Relaxed structures: P42/mnm IrO2(101) on P-3m1 PtTe2(0001)

4 cells of IrO2(101) on 7 of PtTe2(0001), with [12-1] along [5-4-10]; the film is strained by +3.6% and −2.3% in the plane and −0.5% along its normal. The learned potential PET-MAD placed the film on the substrate, for up to three pairs of terminations. DFT then relaxed up to 6 Å on each side of the interface, with the rest of the substrate held and the rest of the film rigid, and the same atoms of each slab alone.

The interface (40 Ir, 80 O, 21 Pt and 42 Te atoms), relaxed in r2SCAN+rVV10:
183
Lattice="-2.0212 10.5025 0 -8.0849 -7.0017 0 0 0 40.32" pbc="T T F"
Te -8.089 -2.338 6.627
Te -4.047 -2.338 6.627
Te -6.068 1.163 6.627
Te -2.026 1.163 6.627
Te -8.089 4.663 6.627
Te -4.047 4.663 6.627
Te -2.026 8.164 6.627
Pt -6.067 -3.506 8.009
Pt -8.088 -0.005 8.009
Pt -4.046 -0.005 8.009
Pt -6.067 3.496 8.009
Pt -2.025 3.496 8.009
Pt -4.046 6.997 8.009
Pt -2.025 10.498 8.009
Te -8.089 -4.672 9.368
Te -6.068 -1.171 9.368
Te -2.026 -1.171 9.368
Te -8.089 2.33 9.368
Te -4.047 2.33 9.368
Te -6.068 5.831 9.368
Te -2.026 5.831 9.368
Te -8.085 -2.334 12.018
Te -4.042 -2.334 12.018
Te -6.064 1.167 12.018
Te -2.021 1.167 12.018
Te -8.085 4.668 12.018
Te -4.042 4.668 12.018
Te -2.021 8.169 12.018
Pt -6.064 -3.501 13.38
Pt -8.085 0 13.38
Pt -4.042 0 13.38
Pt 0 0 13.38
Pt -6.064 3.501 13.38
Pt -2.021 3.501 13.38
Pt -4.042 7.002 13.38
Te -8.085 -4.668 14.743
Te -6.064 -1.167 14.743
Te -2.021 -1.167 14.743
Te -8.085 2.334 14.743
Te -4.042 2.334 14.743
Te -6.064 5.835 14.743
Te -2.021 5.835 14.743
Te -8.1 -2.301 17.299
Te -3.988 4.738 17.33
Te -7.971 4.806 17.253
Te -2.162 8.2 17.296
Te -6.019 1.236 17.385
Te -2.071 1.152 17.39
Te -4.022 -2.189 17.452
Pt -10.032 3.563 18.446
Pt -8.122 0.063 18.595
Pt -6.081 -3.404 18.691
Pt -1.987 3.505 18.707
Pt -6.031 3.625 18.676
Pt -4.078 7.021 18.801
Pt -4.05 0.075 18.883
Te -8.116 2.416 19.824
Te -7.953 -4.796 19.961
Te -1.999 5.772 20.031
Te -6.238 -1.073 20.121
Te -6.159 5.93 20.061
Te -3.976 2.46 20.168
Te -2.233 -1.312 20.388
O -7.779 -3.078 21.978
O -5.245 -1.951 21.974
O -1.368 1.68 21.961
O -6.726 3.8 22.017
O -4.279 5.124 21.956
O -2.707 7.44 22.018
O -3.797 0.372 22.082
O -8.377 1.603 22.071
Ir -7.673 -4.862 22.676
Ir -7.038 -1.462 22.697
Ir -3.518 -1.411 22.707
Ir -3.091 2.05 22.699
Ir -6.042 5.502 22.666
Ir -2.557 5.632 22.659
Ir -6.657 2.094 22.815
Ir -2.059 9.054 22.755
O -5.833 -4.499 23.417
O -8.842 -0.97 23.43
O -9.481 3.81 23.442
O -2.386 3.787 23.421
O -5.368 7.241 23.419
O -1.78 -0.98 23.52
O -6.41 0.259 23.485
O -4.838 2.49 23.516
O -8.004 -4.178 24.544
O -2.382 1.589 24.544
O -2.951 6.294 24.543
O -6.446 -1.924 24.57
O -3.978 -0.734 24.592
O -9.448 1.607 24.552
O -6.996 2.809 24.604
O -5.424 5.074 24.554
Ir -1.676 3.299 25.25
Ir -6.21 -3.723 25.25
Ir -9.247 -0.22 25.253
Ir -5.718 -0.222 25.285
Ir -2.19 -0.216 25.29
Ir -8.767 3.319 25.265
Ir -5.2 3.284 25.294
Ir -4.705 6.78 25.255
O -4.434 -3.286 26.028
O -7.473 0.225 26.036
O -0.403 0.235 26.04
O -5.033 1.485 26.048
O -3.421 3.723 26.037
O -8.066 5.001 26.036
O -0.995 4.998 26.034
O -4.028 8.489 26.042
O -0.951 2.793 27.049
O -6.612 -2.931 27.055
O -4.998 -0.711 27.074
O -2.577 0.584 27.066
O -8.032 2.794 27.06
O -5.602 4.085 27.071
O -3.983 6.292 27.056
O -1.564 7.578 27.054
Ir -8.367 -2.504 27.825
Ir -4.83 -2.504 27.825
Ir -7.862 0.997 27.825
Ir -4.324 0.997 27.825
Ir -0.788 0.997 27.825
Ir -7.356 4.498 27.825
Ir -3.82 4.498 27.825
Ir -3.314 7.999 27.825
O -7.092 -5.636 28.616
O -3.05 -2.135 28.616
O -7.732 -0.796 28.611
O -6.082 1.366 28.616
O -3.69 2.705 28.611
O -2.039 4.867 28.616
O -6.722 6.206 28.611
O -2.679 9.707 28.611
O -7.648 -3.011 29.616
O -5.226 -1.721 29.616
O -3.606 0.49 29.616
O -8.258 1.78 29.616
O -1.184 1.78 29.616
O -6.638 3.99 29.616
O -4.216 5.281 29.616
O -2.595 7.491 29.616
Ir -7.489 -4.788 30.401
Ir -6.96 -1.312 30.4
Ir -3.446 -1.287 30.401
Ir -6.478 2.214 30.401
Ir -2.917 2.188 30.4
Ir -5.949 5.689 30.4
Ir -2.436 5.715 30.401
Ir -1.907 9.19 30.4
O -5.689 -4.344 31.124
O -8.721 -0.843 31.124
O -1.646 -0.844 31.124
O -6.263 0.403 31.127
O -4.678 2.657 31.124
O -9.295 3.904 31.127
O -2.221 3.904 31.127
O -5.253 7.405 31.127
O -7.841 -3.969 32.195
O -6.206 -1.778 32.196
O -3.799 -0.468 32.195
O -9.238 1.722 32.196
O -2.163 1.722 32.196
O -6.831 3.033 32.195
O -5.195 5.223 32.196
O -2.788 6.533 32.195
Ir -5.938 -3.617 32.921
Ir -8.97 -0.116 32.921
Ir -1.896 -0.116 32.921
Ir -5.58 0.052 32.923
Ir -4.928 3.385 32.921
Ir -8.612 3.553 32.923
Ir -1.538 3.553 32.923
Ir -4.569 7.054 32.923
O -4.277 -3.165 33.691
O -8.945 -1.864 33.693
O -7.308 0.335 33.691
O -0.234 0.336 33.691
O -4.903 1.637 33.693
O -3.266 3.836 33.691
O -7.935 5.138 33.693
O -3.893 8.639 33.693

The strained slab of P42/mnm IrO2(101) alone (40 Ir and 80 O atoms), relaxed in r2SCAN+rVV10:
120
Lattice="-2.0212 10.5025 0 -8.0849 -7.0017 0 0 0 25.6" pbc="T T F"
O -7.704 -3.024 6.981
O -5.32 -1.692 6.982
O -3.662 0.477 6.981
O -8.352 1.809 6.982
O -1.278 1.809 6.982
O -6.694 3.978 6.98
O -4.31 5.31 6.982
O -2.651 7.478 6.98
Ir -7.695 -4.781 7.72
Ir -7.056 -1.435 7.721
Ir -3.652 -1.28 7.72
Ir -3.013 2.066 7.721
Ir -6.684 2.221 7.72
Ir -6.045 5.566 7.721
Ir -2.642 5.721 7.72
Ir -2.003 9.067 7.721
O -5.805 -4.438 8.438
O -8.837 -0.937 8.438
O -1.763 -0.937 8.438
O -6.451 0.388 8.441
O -4.795 2.564 8.438
O -9.483 3.889 8.441
O -2.408 3.889 8.441
O -5.44 7.39 8.441
O -7.949 -4.025 9.513
O -6.343 -1.792 9.513
O -3.907 -0.524 9.513
O -9.375 1.709 9.513
O -2.301 1.709 9.513
O -6.938 2.976 9.513
O -5.333 5.21 9.513
O -2.896 6.477 9.513
Ir -6.158 -3.609 10.232
Ir -9.19 -0.108 10.232
Ir -5.68 -0.078 10.234
Ir -2.115 -0.108 10.232
Ir -8.712 3.423 10.234
Ir -5.147 3.393 10.232
Ir -1.638 3.423 10.234
Ir -4.669 6.924 10.234
O -4.386 -3.177 11.018
O -9.043 -1.886 11.02
O -7.418 0.324 11.018
O -0.344 0.324 11.018
O -5.001 1.615 11.02
O -3.376 3.825 11.018
O -8.032 5.116 11.02
O -3.99 8.617 11.02
O -6.56 -2.794 12.027
O -4.929 -0.592 12.024
O -2.518 0.707 12.027
O -7.961 2.909 12.024
O -0.886 2.909 12.024
O -5.55 4.208 12.027
O -3.918 6.41 12.024
O -1.507 7.708 12.027
Ir -8.312 -2.386 12.797
Ir -4.776 -2.386 12.797
Ir -7.808 1.115 12.797
Ir -4.27 1.115 12.797
Ir -0.733 1.115 12.797
Ir -7.302 4.616 12.797
Ir -3.765 4.616 12.797
Ir -3.259 8.117 12.797
O -7.038 -5.518 13.588
O -2.995 -2.017 13.588
O -7.678 -0.678 13.583
O -6.027 1.484 13.588
O -3.636 2.823 13.583
O -1.985 4.985 13.588
O -6.667 6.324 13.583
O -2.625 9.825 13.583
O -7.594 -2.893 14.588
O -5.172 -1.603 14.588
O -3.551 0.608 14.588
O -8.204 1.898 14.588
O -1.129 1.898 14.588
O -6.583 4.108 14.588
O -4.161 5.399 14.588
O -2.541 7.609 14.588
Ir -7.434 -4.67 15.374
Ir -6.905 -1.195 15.373
Ir -3.392 -1.169 15.374
Ir -6.423 2.332 15.374
Ir -2.863 2.306 15.373
Ir -5.895 5.807 15.373
Ir -2.381 5.833 15.374
Ir -1.852 9.308 15.373
O -5.634 -4.226 16.096
O -8.666 -0.725 16.096
O -1.592 -0.726 16.096
O -6.209 0.521 16.099
O -4.624 2.775 16.096
O -9.241 4.022 16.099
O -2.167 4.022 16.099
O -5.198 7.523 16.099
O -7.787 -3.851 17.167
O -6.151 -1.66 17.168
O -3.744 -0.35 17.167
O -9.183 1.84 17.168
O -2.109 1.84 17.168
O -6.776 3.151 17.167
O -5.141 5.341 17.168
O -2.734 6.651 17.167
Ir -5.884 -3.499 17.893
Ir -8.916 0.002 17.893
Ir -1.841 0.002 17.893
Ir -5.526 0.17 17.895
Ir -4.873 3.503 17.893
Ir -8.557 3.671 17.895
Ir -1.483 3.671 17.895
Ir -4.515 7.172 17.895
O -4.222 -3.047 18.663
O -8.891 -1.746 18.665
O -7.254 0.454 18.663
O -0.18 0.454 18.663
O -4.849 1.755 18.665
O -3.212 3.954 18.663
O -7.88 5.256 18.665
O -3.838 8.757 18.665
